Relaxed crystal structures

Na2CuNbS4 (P-42m), relaxed in r2SCAN:
{"group": "P-42m", "cell": {"a": 6.881, "c": 5.535}, "sites": [["Nb", "1a", 0, 0, 0], ["Cu", "1c", 0, 0, 0.5], ["Na", "2e", 0.5, 0, 0], ["S", "4n", 0.1901, 0.1901, 0.246]]}

CuAu2NbS4 (P-42m), relaxed in r2SCAN:
{"group": "P-42m", "cell": {"a": 5.854, "c": 5.588}, "sites": [["Nb", "1a", 0, 0, 0], ["Cu", "1c", 0, 0, 0.5], ["Au", "2e", 0.5, 0, 0], ["S", "4n", 0.2248, 0.2248, 0.2556]]}

Ag2CuTaSe4 (P-42m), relaxed in r2SCAN:
{"group": "P-42m", "cell": {"a": 6.176, "c": 5.752}, "sites": [["Ta", "1a", 0, 0, 0], ["Cu", "1c", 0, 0, 0.5], ["Ag", "2e", 0.5, 0, 0], ["Se", "4n", 0.2253, 0.2253, 0.2568]]}

Li2CuNbSe4 (P-42m), relaxed in r2SCAN:
{"group": "P-42m", "cell": {"a": 6.26, "c": 5.644}, "sites": [["Nb", "1a", 0, 0, 0], ["Cu", "1c", 0, 0, 0.5], ["Li", "2e", 0.5, 0, 0], ["Se", "4n", 0.2235, 0.2235, 0.2469]]}

K2CuNbS4 (C2), relaxed in r2SCAN:
{"group": "C2", "cell": {"a": 7.25, "b": 11.504, "c": 5.536, "beta": 113.76}, "sites": [["Nb", "2a", 0, 0, 0], ["Cu", "2b", 0, 0.0078, 0.5], ["K", "2a", 0, 0.3614, 0], ["K", "2b", 0, 0.648, 0.5], ["S", "4c", 0.2005, 0.1144, 0.8675], ["S", "4c", 0.1997, 0.8923, 0.3589]]}

Ag2CuTaS4 (P-42m), relaxed in r2SCAN:
{"group": "P-42m", "cell": {"a": 6.026, "c": 5.585}, "sites": [["Ta", "1a", 0, 0, 0], ["Cu", "1c", 0, 0, 0.5], ["Ag", "2e", 0.5, 0, 0], ["S", "4n", 0.217, 0.217, 0.2514]]}
